Relaxed structures from a DFT study of the Σ13 (31-40)[0001] symmetric tilt grain boundary in hcp Re

They can include metastable forms and reference structures, such as a clean host or a free molecule. Learned potentials proposed many of the starting structures, and made any amorphous part.

One form of the boundary (Re152), relaxed in r2SCAN:
152
Lattice="8.9239 0 0 4.462 9.9451 0 0 0 25.7693" pbc="T T T"
Re 7.81 3.286 0.316
Re 3.356 3.223 0.381
Re 5.603 9.036 0.505
Re 10.017 9.018 0.521
Re 3.35 0.605 0.94
Re 7.809 0.63 0.962
Re 5.578 6.355 1.159
Re 10.043 6.358 1.16
Re 7.852 7.882 1.637
Re 12.228 7.896 1.654
Re 10.059 3.601 1.836
Re 5.558 3.67 1.804
Re 7.792 5.178 2.229
Re 3.363 5.181 2.258
Re 5.595 1 2.422
Re 1.112 1.012 2.571
Re 3.339 2.522 3.071
Re 7.824 2.55 3.054
Re 5.575 8.26 3.104
Re 10.046 8.266 3.268
Re 7.731 9.808 3.558
Re 12.349 9.819 3.568
Re 10.038 5.471 3.679
Re 5.583 5.681 3.804
Re 3.415 7.054 4.281
Re 7.744 7.051 4.265
Re 5.588 3.204 4.48
Re 10.041 2.926 4.596
Re 5.573 0.749 4.926
Re 7.803 4.488 4.95
Re 3.364 4.484 4.952
Re 1.126 0.084 5.242
Re 3.316 1.658 5.827
Re 7.839 1.657 5.824
Re 8.632 8.822 5.843
Re 10.038 6.456 5.924
Re 5.581 7.632 5.88
Re 11.439 8.829 5.852
Re 5.573 2.624 7.148
Re 1.114 1.672 7.242
Re 2.441 3.963 7.156
Re 8.72 3.965 7.155
Re 3.52 6.601 7.254
Re 7.636 6.602 7.257
Re 5.575 5.093 7.597
Re 7.505 9.464 7.963
Re 12.57 9.466 7.969
Re 10.033 8.359 8.099
Re 10.04 5.903 8.422
Re 5.577 7.813 8.599
Re 3.484 2.078 8.678
Re 7.666 2.076 8.672
Re 5.575 0.622 9.217
Re 1.118 0.569 9.442
Re 3.39 4.779 9.472
Re 7.764 4.779 9.461
Re 10.039 3.279 9.807
Re 5.577 3.297 9.869
Re 7.994 7.44 9.872
Re 12.078 7.442 9.858
Re 5.573 5.933 10.465
Re 3.371 0.16 10.742
Re 7.781 0.152 10.737
Re 10.043 5.868 10.853
Re 10.04 8.575 11.15
Re 5.566 8.516 11.178
Re 3.301 2.841 11.396
Re 7.851 2.834 11.386
Re 5.584 1.322 11.831
Re 1.108 1.324 11.92
Re 3.435 5.532 12.076
Re 7.721 5.526 12.071
Re 5.578 3.962 12.51
Re 10.032 3.925 12.551
Re 7.789 8.193 12.649
Re 12.28 8.216 12.692
Re 5.576 6.659 13.201
Re 10.03 6.722 13.265
Re 3.369 0.927 13.405
Re 7.783 0.909 13.39
Re 5.577 9.315 13.847
Re 10.036 9.34 13.824
Re 3.343 3.587 14.045
Re 7.808 3.59 14.044
Re 1.158 2.049 14.539
Re 5.534 2.063 14.521
Re 3.327 6.344 14.721
Re 7.828 6.275 14.689
Re 5.594 4.767 15.114
Re 10.023 4.764 15.143
Re 7.791 8.945 15.306
Re 12.274 8.933 15.455
Re 5.562 7.395 15.939
Re 7.811 1.685 15.988
Re 10.047 7.423 15.955
Re 3.34 1.68 16.153
Re 5.655 0.137 16.443
Re 1.037 0.126 16.453
Re 3.348 4.474 16.564
Re 7.803 4.264 16.689
Re 5.642 2.894 17.15
Re 9.971 2.891 17.166
Re 7.798 6.741 17.365
Re 3.345 7.019 17.481
Re 5.583 5.457 17.834
Re 10.022 5.461 17.837
Re 7.813 9.196 17.81
Re 12.26 9.862 18.127
Re 1.947 1.116 18.737
Re 4.754 1.123 18.728
Re 5.547 8.288 18.709
Re 10.07 8.287 18.712
Re 7.805 2.313 18.764
Re 3.348 3.489 18.809
Re 4.666 5.98 20.04
Re 10.945 5.982 20.04
Re 7.813 7.321 20.033
Re 5.75 3.343 20.141
Re 9.866 3.344 20.139
Re 12.272 8.273 20.127
Re 7.811 4.852 20.481
Re 5.881 0.481 20.848
Re 0.816 0.48 20.854
Re 3.353 1.587 20.983
Re 3.346 4.042 21.307
Re 7.808 2.132 21.484
Re 5.72 7.869 21.556
Re 9.902 7.867 21.563
Re 7.811 9.323 22.102
Re 5.622 5.166 22.346
Re 12.268 9.376 22.326
Re 9.996 5.166 22.356
Re 1.307 2.503 22.743
Re 3.347 6.666 22.692
Re 5.392 2.505 22.757
Re 7.809 6.648 22.753
Re 7.813 4.013 23.349
Re 5.605 9.793 23.622
Re 10.015 9.786 23.626
Re 3.343 4.077 23.738
Re 3.346 1.37 24.034
Re 7.82 1.429 24.063
Re 5.535 7.111 24.271
Re 10.085 7.104 24.281
Re 7.802 8.623 24.715
Re 12.278 8.621 24.805
Re 5.664 4.419 24.956
Re 9.951 4.413 24.96
Re 3.354 6.02 25.436
Re 7.808 5.983 25.395
Re 5.597 1.752 25.533
Re 1.105 1.729 25.577

One form of the boundary (Re150), relaxed in r2SCAN:
150
Lattice="8.9239 0 0 4.462 9.9451 0 0 0 25.4897" pbc="T T T"
Re 3.344 3.281 0.274
Re 7.813 3.307 0.328
Re 5.604 9.031 0.525
Re 10.012 9.021 0.525
Re 3.349 0.631 0.957
Re 7.804 0.622 1.002
Re 5.595 6.354 1.163
Re 10.023 6.355 1.151
Re 7.846 7.886 1.634
Re 12.23 7.875 1.645
Re 10.064 3.617 1.841
Re 5.553 3.677 1.805
Re 3.363 5.181 2.238
Re 7.792 5.186 2.247
Re 5.572 0.998 2.435
Re 1.122 1.006 2.576
Re 3.332 2.538 3.031
Re 7.829 2.547 3.038
Re 5.567 8.244 3.12
Re 10.05 8.273 3.22
Re 7.739 9.802 3.584
Re 12.346 9.803 3.598
Re 10.043 5.551 3.693
Re 5.58 5.683 3.837
Re 3.368 7.058 4.281
Re 7.784 7.065 4.272
Re 5.589 3.186 4.461
Re 10.035 2.946 4.55
Re 5.581 0.724 4.935
Re 3.352 4.47 4.927
Re 7.809 4.478 4.94
Re 1.124 0.071 5.226
Re 3.313 1.675 5.785
Re 7.852 1.677 5.793
Re 5.58 7.587 5.89
Re 8.703 8.774 5.866
Re 11.379 8.774 5.872
Re 10.038 6.226 6.096
Re 5.574 2.612 7.093
Re 1.12 1.684 7.196
Re 2.402 4.048 7.155
Re 8.768 4.053 7.164
Re 3.463 6.59 7.221
Re 7.692 6.593 7.218
Re 5.578 5.077 7.501
Re 7.516 9.442 7.906
Re 12.559 9.443 7.916
Re 10.037 7.944 8.255
Re 5.578 7.773 8.538
Re 3.484 2.029 8.595
Re 7.67 2.027 8.59
Re 5.577 0.453 9.024
Re 3.445 4.765 9.349
Re 7.711 4.763 9.346
Re 1.119 0.498 9.355
Re 10.043 3.262 9.662
Re 5.578 3.234 9.764
Re 7.942 7.431 9.825
Re 12.134 7.434 9.821
Re 10.04 5.829 10.354
Re 5.576 5.909 10.362
Re 3.411 0.14 10.632
Re 7.746 0.135 10.632
Re 5.571 8.52 11.112
Re 10.039 8.534 11.052
Re 3.283 2.827 11.262
Re 7.875 2.823 11.258
Re 5.586 1.304 11.698
Re 1.108 1.323 11.803
Re 3.352 5.536 11.937
Re 7.802 5.526 11.941
Re 5.582 3.972 12.374
Re 10.035 3.986 12.364
Re 7.765 8.185 12.556
Re 12.309 8.205 12.594
Re 10.042 6.664 13.019
Re 5.573 6.638 13.072
Re 3.374 0.924 13.27
Re 7.782 0.914 13.269
Re 5.582 9.323 13.747
Re 10.037 9.314 13.702
Re 3.363 3.59 13.896
Re 7.791 3.591 13.908
Re 1.156 2.071 14.389
Re 5.54 2.059 14.379
Re 3.322 6.328 14.586
Re 7.833 6.268 14.55
Re 5.593 4.759 14.992
Re 10.023 4.764 14.982
Re 7.814 8.947 15.18
Re 12.264 8.939 15.321
Re 5.557 7.398 15.783
Re 10.054 7.407 15.776
Re 7.819 1.701 15.865
Re 3.335 1.672 15.965
Re 1.04 0.142 16.342
Re 5.647 0.143 16.329
Re 3.343 4.395 16.437
Re 7.806 4.262 16.581
Re 5.601 2.88 17.017
Re 10.018 2.887 17.026
Re 7.797 6.759 17.206
Re 3.351 6.999 17.295
Re 5.577 5.467 17.685
Re 10.034 5.475 17.672
Re 7.805 9.221 17.68
Re 12.262 9.874 17.971
Re 5.533 8.269 18.538
Re 10.073 8.27 18.529
Re 2.007 1.171 18.617
Re 4.683 1.172 18.61
Re 7.806 2.358 18.635
Re 3.348 3.719 18.84
Re 7.812 7.334 19.838
Re 4.618 5.892 19.909
Re 10.984 5.897 19.899
Re 12.266 8.261 19.941
Re 5.694 3.352 19.963
Re 9.923 3.355 19.966
Re 7.808 4.868 20.245
Re 0.826 0.502 20.661
Re 5.87 0.503 20.651
Re 3.349 2.001 21
Re 7.808 2.172 21.283
Re 5.716 7.918 21.335
Re 9.901 7.916 21.34
Re 7.809 9.493 21.769
Re 5.675 5.182 22.091
Re 9.941 5.181 22.094
Re 12.266 9.447 22.1
Re 3.343 6.683 22.407
Re 7.808 6.711 22.509
Re 1.251 2.511 22.566
Re 5.444 2.515 22.57
Re 7.81 4.036 23.107
Re 3.345 4.116 23.099
Re 5.64 9.81 23.377
Re 9.975 9.805 23.377
Re 3.347 1.412 23.797
Re 7.815 1.425 23.857
Re 5.511 7.122 24.003
Re 10.103 7.118 24.007
Re 7.8 8.641 24.443
Re 12.278 8.622 24.548
Re 5.584 4.419 24.686
Re 10.034 4.409 24.682
Re 3.351 5.959 25.108
Re 7.804 5.973 25.119
Re 1.077 1.74 25.339
Re 5.621 1.76 25.301

One form of the boundary (Re152), relaxed in r2SCAN:
152
Lattice="8.9239 0 0 0 9.9451 0 0 0 25.7827" pbc="T T T"
Re 7.794 3.219 0.518
Re 3.354 3.251 0.453
Re 1.129 8.948 0.565
Re 5.567 8.984 0.614
Re 3.418 0.59 1.027
Re 7.731 0.586 1.038
Re 1.117 6.337 1.245
Re 5.579 6.317 1.298
Re 3.314 7.847 1.723
Re 7.84 7.864 1.739
Re 1.109 3.62 1.951
Re 5.583 3.626 1.989
Re 1.113 0.925 2.284
Re 3.36 5.155 2.365
Re 7.795 5.168 2.394
Re 5.574 1.02 2.646
Re 3.147 2.499 3.258
Re 8 2.493 3.277
Re 1.119 8.301 3.314
Re 5.573 8.284 3.25
Re 3.399 9.804 3.622
Re 7.752 9.798 3.638
Re 1.12 5.588 3.77
Re 5.57 5.643 3.929
Re 3.406 7.073 4.401
Re 7.744 7.07 4.411
Re 5.572 2.897 4.536
Re 1.116 0.934 4.742
Re 1.115 3.401 5.02
Re 3.546 4.481 5.099
Re 7.592 4.48 5.106
Re 5.571 0.184 5.468
Re 3.525 1.674 5.908
Re 7.624 1.672 5.909
Re 2.489 8.936 5.919
Re 8.669 8.934 5.925
Re 1.113 6.599 6.019
Re 5.575 7.685 5.967
Re 1.113 1.626 7.212
Re 5.575 2.712 7.263
Re 2.489 3.964 7.312
Re 8.669 3.962 7.306
Re 3.525 6.647 7.323
Re 7.624 6.645 7.322
Re 5.571 5.157 7.763
Re 3.546 9.453 8.132
Re 7.592 9.453 8.124
Re 1.115 8.374 8.211
Re 1.116 5.906 8.489
Re 5.572 7.869 8.695
Re 3.406 2.1 8.83
Re 7.744 2.097 8.82
Re 5.57 0.671 9.302
Re 1.12 0.616 9.461
Re 3.399 4.831 9.609
Re 7.752 4.826 9.592
Re 1.119 3.329 9.917
Re 5.573 3.312 9.98
Re 3.147 7.472 9.973
Re 8 7.465 9.954
Re 5.574 5.993 10.585
Re 7.795 0.196 10.837
Re 3.36 0.183 10.866
Re 1.113 5.898 10.946
Re 5.583 8.599 11.242
Re 1.109 8.592 11.28
Re 3.314 2.874 11.507
Re 7.84 2.891 11.491
Re 5.579 1.345 11.933
Re 1.117 1.365 11.985
Re 3.418 5.563 12.203
Re 7.731 5.559 12.192
Re 5.567 4.012 12.616
Re 1.129 3.975 12.665
Re 7.794 8.191 12.713
Re 3.354 8.224 12.777
Re 5.57 6.694 13.345
Re 1.13 6.726 13.409
Re 3.357 0.961 13.506
Re 7.795 0.997 13.457
Re 1.193 9.359 13.93
Re 5.506 9.355 13.919
Re 7.807 3.608 14.137
Re 3.345 3.628 14.189
Re 1.084 2.081 14.631
Re 5.61 2.098 14.615
Re 7.815 6.325 14.842
Re 3.341 6.319 14.88
Re 7.811 9.02 15.176
Re 1.129 4.777 15.285
Re 5.564 4.79 15.256
Re 3.35 8.925 15.537
Re 3.35 1.661 16.141
Re 5.777 7.446 16.149
Re 7.804 1.644 16.205
Re 0.923 7.452 16.168
Re 1.172 0.147 16.53
Re 5.525 0.141 16.513
Re 7.804 4.357 16.661
Re 3.354 4.302 16.82
Re 1.18 2.875 17.302
Re 5.518 2.872 17.292
Re 3.352 7.048 17.427
Re 7.808 9.011 17.633
Re 7.809 6.544 17.911
Re 1.332 5.465 17.997
Re 5.378 5.464 17.99
Re 3.353 9.761 18.359
Re 0.255 1.011 18.816
Re 6.434 1.009 18.81
Re 1.3 8.273 18.8
Re 5.399 8.271 18.799
Re 3.349 2.26 18.858
Re 7.811 3.347 18.91
Re 7.811 8.319 20.103
Re 1.3 3.3 20.213
Re 5.399 3.298 20.214
Re 0.255 5.983 20.197
Re 6.434 5.981 20.203
Re 3.349 7.233 20.155
Re 3.353 4.789 20.654
Re 1.332 0.492 21.016
Re 5.378 0.492 21.023
Re 7.809 1.571 21.102
Re 7.808 4.039 21.38
Re 3.352 2.076 21.586
Re 1.18 7.848 21.711
Re 5.518 7.845 21.721
Re 3.354 9.274 22.193
Re 7.804 9.329 22.352
Re 1.172 5.119 22.484
Re 5.525 5.114 22.5
Re 0.923 2.48 22.845
Re 7.804 6.616 22.808
Re 5.777 2.473 22.864
Re 3.35 6.634 22.872
Re 3.35 3.952 23.476
Re 1.129 9.749 23.728
Re 7.811 4.047 23.838
Re 5.564 9.762 23.757
Re 3.341 1.347 24.133
Re 7.815 1.353 24.171
Re 1.084 7.054 24.383
Re 5.61 7.071 24.399
Re 3.345 8.601 24.824
Re 7.807 8.58 24.877
Re 1.193 4.386 25.084
Re 5.506 4.382 25.095
Re 3.357 5.933 25.508
Re 1.13 1.754 25.604
Re 7.795 5.97 25.557
Re 5.57 1.722 25.669

One form of the boundary (Re72), relaxed in r2SCAN:
72
Lattice="4.462 0 0 0 9.9451 0 0 0 24.3087" pbc="T T T"
Re 3.346 3.457 0.236
Re 1.115 9.176 0.433
Re 3.346 0.77 0.928
Re 1.115 6.488 1.125
Re 3.346 8.044 1.565
Re 1.115 3.831 1.746
Re 3.346 5.362 2.276
Re 1.115 1.145 2.459
Re 3.346 2.697 2.882
Re 1.115 8.484 3.04
Re 3.346 9.94 3.598
Re 1.115 5.729 3.806
Re 3.346 7.272 4.213
Re 1.115 3.178 4.339
Re 3.346 4.568 4.997
Re 1.115 0.346 5.24
Re 3.346 1.822 5.445
Re 1.115 7.734 5.53
Re 1.115 2.593 6.758
Re 1.115 5.14 6.758
Re 3.346 6.584 6.758
Re 3.346 9.304 6.758
Re 1.115 7.734 7.985
Re 3.346 1.822 8.071
Re 1.115 0.346 8.275
Re 3.346 4.568 8.519
Re 1.115 3.178 9.177
Re 3.346 7.272 9.303
Re 1.115 5.729 9.709
Re 3.346 9.94 9.917
Re 1.115 8.484 10.475
Re 3.346 2.697 10.633
Re 1.115 1.145 11.057
Re 3.346 5.362 11.239
Re 1.115 3.831 11.769
Re 3.346 8.044 11.951
Re 1.115 6.488 12.391
Re 3.346 0.77 12.587
Re 1.115 9.176 13.082
Re 3.346 3.457 13.279
Re 1.115 1.901 13.719
Re 3.346 6.114 13.901
Re 1.115 4.583 14.431
Re 3.346 8.8 14.613
Re 1.115 7.248 15.037
Re 3.346 1.461 15.195
Re 1.115 0.005 15.752
Re 3.346 4.216 15.961
Re 1.115 2.673 16.367
Re 3.346 6.767 16.493
Re 1.115 5.377 17.151
Re 3.346 9.599 17.394
Re 1.115 8.123 17.599
Re 3.346 2.211 17.685
Re 1.115 0.641 18.912
Re 1.115 3.361 18.912
Re 3.346 4.806 18.912
Re 3.346 7.352 18.912
Re 3.346 2.211 20.14
Re 1.115 8.123 20.225
Re 3.346 9.599 20.43
Re 1.115 5.377 20.673
Re 3.346 6.767 21.331
Re 1.115 2.673 21.457
Re 3.346 4.216 21.864
Re 1.115 0.005 22.072
Re 3.346 1.461 22.63
Re 1.115 7.248 22.787
Re 3.346 8.8 23.211
Re 1.115 4.583 23.393
Re 3.346 6.114 23.923
Re 1.115 1.901 24.105

One form of the boundary (Re76), relaxed in r2SCAN:
76
Lattice="4.462 0 0 0 9.9451 0 0 0 25.6446" pbc="T T T"
Re 3.346 0.557 0.173
Re 1.115 2.109 0.644
Re 3.346 7.836 0.838
Re 1.115 9.388 1.308
Re 3.346 5.149 1.508
Re 1.115 6.7 1.965
Re 3.346 2.493 2.143
Re 1.115 4.029 2.664
Re 3.346 9.752 2.849
Re 1.115 1.358 3.276
Re 3.346 7.148 3.435
Re 1.115 8.605 3.989
Re 3.346 4.39 4.197
Re 1.115 5.939 4.605
Re 3.346 1.837 4.731
Re 1.115 3.234 5.386
Re 3.346 8.955 5.632
Re 1.115 0.487 5.837
Re 3.346 6.398 5.922
Re 3.346 1.262 7.152
Re 3.346 3.805 7.152
Re 1.115 5.246 7.152
Re 1.115 7.969 7.152
Re 3.346 6.398 8.381
Re 1.115 0.487 8.467
Re 3.346 8.955 8.671
Re 1.115 3.234 8.918
Re 3.346 1.837 9.573
Re 1.115 5.939 9.699
Re 3.346 4.39 10.106
Re 1.115 8.605 10.315
Re 3.346 7.148 10.869
Re 1.115 1.358 11.027
Re 3.346 9.752 11.455
Re 1.115 4.029 11.64
Re 3.346 2.493 12.161
Re 1.115 6.7 12.339
Re 3.346 5.149 12.795
Re 1.115 9.388 12.995
Re 3.346 7.836 13.466
Re 1.115 2.109 13.66
Re 3.346 0.557 14.13
Re 1.115 4.796 14.331
Re 3.346 3.245 14.787
Re 1.115 7.452 14.965
Re 3.346 5.916 15.486
Re 1.115 0.193 15.671
Re 3.346 8.587 16.098
Re 1.115 2.797 16.257
Re 3.346 1.34 16.811
Re 1.115 5.555 17.02
Re 3.346 4.007 17.427
Re 1.115 8.108 17.553
Re 3.346 6.711 18.208
Re 1.115 0.99 18.455
Re 1.115 3.547 18.744
Re 3.346 9.459 18.659
Re 3.346 1.977 19.974
Re 3.346 4.699 19.974
Re 1.115 6.14 19.974
Re 1.115 8.683 19.974
Re 1.115 3.547 21.204
Re 3.346 9.459 21.289
Re 1.115 0.99 21.493
Re 3.346 6.711 21.74
Re 1.115 8.108 22.395
Re 3.346 4.007 22.521
Re 1.115 5.555 22.928
Re 3.346 1.34 23.137
Re 1.115 2.797 23.691
Re 3.346 8.587 23.85
Re 1.115 0.193 24.277
Re 3.346 5.916 24.462
Re 1.115 7.452 24.983
Re 3.346 3.245 25.161
Re 1.115 4.796 25.617

One form of the boundary (Re80), relaxed in r2SCAN:
80
Lattice="4.462 0 0 0 9.9451 0 0 0 27.0195" pbc="T T T"
Re 2.231 1.314 0.044
Re 0 2.884 0.42
Re 2.231 8.632 0.729
Re 0 0.177 1.194
Re 2.231 5.932 1.313
Re 0 7.481 1.744
Re 2.231 3.19 1.944
Re 0 4.777 2.451
Re 2.231 0.557 2.798
Re 0 2.077 3.004
Re 2.231 7.893 3.337
Re 2.231 5.086 3.877
Re 0 9.392 4.066
Re 0 6.699 4.239
Re 2.231 2.709 4.652
Re 0 1.728 5.527
Re 2.231 9.447 5.619
Re 0 4.475 5.717
Re 2.231 6.701 5.809
Re 0 7.681 6.684
Re 2.231 1.726 7.097
Re 2.231 4.419 7.271
Re 0 0.114 7.459
Re 0 2.92 8
Re 2.231 7.05 8.333
Re 0 5.53 8.539
Re 2.231 9.749 8.885
Re 0 8.162 9.393
Re 2.231 2.509 9.592
Re 0 0.959 10.023
Re 2.231 5.15 10.142
Re 0 3.659 10.607
Re 2.231 7.856 10.917
Re 0 6.287 11.292
Re 2.231 0.588 11.547
Re 0 8.988 12.015
Re 2.231 3.244 12.201
Re 0 1.728 12.645
Re 2.231 5.93 12.831
Re 0 4.385 13.299
Re 2.231 8.631 13.554
Re 0 7.061 13.929
Re 2.231 1.313 14.239
Re 0 9.768 14.704
Re 2.231 4.013 14.823
Re 0 2.464 15.254
Re 2.231 6.755 15.453
Re 0 5.168 15.961
Re 2.231 9.388 16.308
Re 0 7.868 16.513
Re 2.231 2.053 16.846
Re 2.231 4.859 17.387
Re 0 0.553 17.575
Re 0 3.246 17.749
Re 2.231 7.236 18.162
Re 0 8.217 19.037
Re 2.231 0.498 19.129
Re 0 5.47 19.227
Re 2.231 3.244 19.319
Re 0 2.264 20.194
Re 2.231 8.219 20.607
Re 2.231 5.526 20.781
Re 0 9.832 20.969
Re 0 7.025 21.51
Re 2.231 2.895 21.843
Re 0 4.415 22.048
Re 2.231 0.196 22.395
Re 0 1.783 22.903
Re 2.231 7.436 23.102
Re 0 8.986 23.533
Re 2.231 4.795 23.652
Re 0 6.286 24.117
Re 2.231 2.089 24.426
Re 0 3.658 24.802
Re 2.231 9.357 25.057
Re 0 0.957 25.525
Re 2.231 6.701 25.711
Re 0 8.217 26.155
Re 2.231 4.015 26.341
Re 0 5.56 26.809

One form of the boundary (Re144), relaxed in r2SCAN:
144
Lattice="8.9239 0 0 4.462 9.9451 0 0 0 24.4264" pbc="T T T"
Re 4.54 4.894 0.242
Re 8.976 4.886 0.244
Re 2.285 0.712 0.397
Re 6.769 0.7 0.482
Re 4.588 2.24 0.915
Re 8.919 2.23 0.917
Re 6.763 7.951 1.083
Re 11.214 7.879 1.166
Re 4.557 9.46 1.535
Re 8.958 9.478 1.487
Re 6.76 5.293 1.666
Re 11.216 5.286 1.857
Re 4.566 6.8 2.304
Re 8.959 6.786 2.261
Re 2.299 2.588 2.443
Re 6.732 2.548 2.57
Re 4.43 4.14 2.894
Re 9.047 4.127 2.897
Re 11.251 9.768 2.984
Re 6.738 9.936 3.028
Re 4.469 1.386 3.526
Re 9.013 1.402 3.527
Re 6.747 7.393 3.77
Re 11.256 7.158 3.893
Re 6.748 4.938 4.146
Re 9.056 8.674 4.085
Re 4.573 8.746 4.27
Re 2.265 4.484 4.528
Re 8.99 5.944 5.043
Re 4.468 5.938 5.1
Re 2.236 2.034 5.241
Re 5.333 3.102 5.207
Re 8.14 3.062 5.247
Re 6.737 0.754 5.309
Re 7.124 9.457 5.638
Re 9.138 0.799 6.338
Re 9.877 8.273 6.389
Re 12.393 8.287 6.45
Re 4.483 1.041 6.495
Re 11.133 6.012 6.656
Re 6.68 5.069 6.753
Re 3.706 3.743 7.089
Re 9.638 3.839 7.118
Re 6.527 7.746 7.303
Re 4.527 6.171 7.836
Re 8.723 6.239 7.803
Re 6.707 0.343 8.011
Re 2.138 0.556 8.072
Re 6.603 3.178 8.47
Re 8.703 8.951 8.513
Re 4.548 8.938 8.608
Re 4.513 1.663 9.048
Re 8.757 1.668 8.997
Re 2.185 2.999 9.016
Re 11.075 5.755 9.32
Re 6.637 5.848 9.428
Re 4.436 4.296 9.801
Re 8.809 4.296 9.779
Re 11.057 8.531 9.948
Re 6.653 8.468 10.042
Re 8.961 6.972 10.441
Re 4.287 6.961 10.454
Re 6.633 1.247 10.65
Re 2.17 1.18 10.774
Re 8.893 9.668 11.136
Re 4.366 9.686 11.152
Re 6.633 3.886 11.272
Re 2.159 3.962 11.42
Re 4.351 2.384 11.781
Re 8.902 2.384 11.783
Re 6.628 6.589 12.029
Re 11.093 6.6 12.036
Re 4.41 5.059 12.457
Re 8.846 5.051 12.455
Re 11.1 9.234 12.61
Re 6.617 9.245 12.695
Re 4.467 7.715 13.13
Re 8.798 7.705 13.128
Re 6.623 1.994 13.296
Re 2.171 2.066 13.379
Re 4.428 0.467 13.7
Re 8.829 0.485 13.748
Re 6.626 4.652 13.88
Re 2.17 4.659 14.07
Re 8.82 3.145 14.517
Re 4.427 3.159 14.474
Re 11.086 7.357 14.656
Re 6.654 7.397 14.783
Re 4.339 5.818 15.11
Re 8.956 5.805 15.107
Re 6.648 0.009 15.241
Re 2.135 0.177 15.197
Re 4.372 8.543 15.74
Re 8.917 8.559 15.74
Re 6.639 2.552 15.983
Re 2.13 2.787 16.106
Re 4.33 1.271 16.298
Re 6.638 5.007 16.359
Re 8.812 1.199 16.483
Re 11.12 5.461 16.741
Re 4.396 4.001 17.257
Re 8.918 4.007 17.313
Re 8.053 6.843 17.42
Re 5.246 6.883 17.46
Re 11.15 7.911 17.454
Re 6.649 9.191 17.522
Re 6.262 0.489 17.851
Re 3.509 1.672 18.602
Re 4.248 9.146 18.551
Re 0.993 1.658 18.663
Re 8.903 8.904 18.708
Re 2.253 3.933 18.87
Re 6.705 4.876 18.966
Re 3.748 6.106 19.331
Re 9.68 6.202 19.302
Re 6.859 2.199 19.516
Re 4.663 3.706 20.017
Re 8.859 3.774 20.049
Re 6.679 9.602 20.224
Re 11.248 9.389 20.286
Re 4.683 0.994 20.726
Re 6.783 6.767 20.684
Re 8.837 1.007 20.821
Re 11.201 6.946 21.229
Re 4.629 8.277 21.211
Re 8.873 8.282 21.261
Re 2.311 4.19 21.533
Re 6.749 4.097 21.642
Re 4.577 5.649 21.992
Re 8.95 5.649 22.015
Re 2.329 1.414 22.161
Re 6.733 1.477 22.255
Re 4.425 2.973 22.654
Re 9.099 2.984 22.667
Re 6.753 8.699 22.863
Re 11.216 8.765 22.987
Re 4.492 0.277 23.349
Re 9.019 0.259 23.365
Re 6.753 6.059 23.486
Re 11.226 5.983 23.634
Re 4.484 7.561 23.997
Re 9.035 7.561 23.994
Re 2.293 3.345 24.249
Re 6.758 3.356 24.242
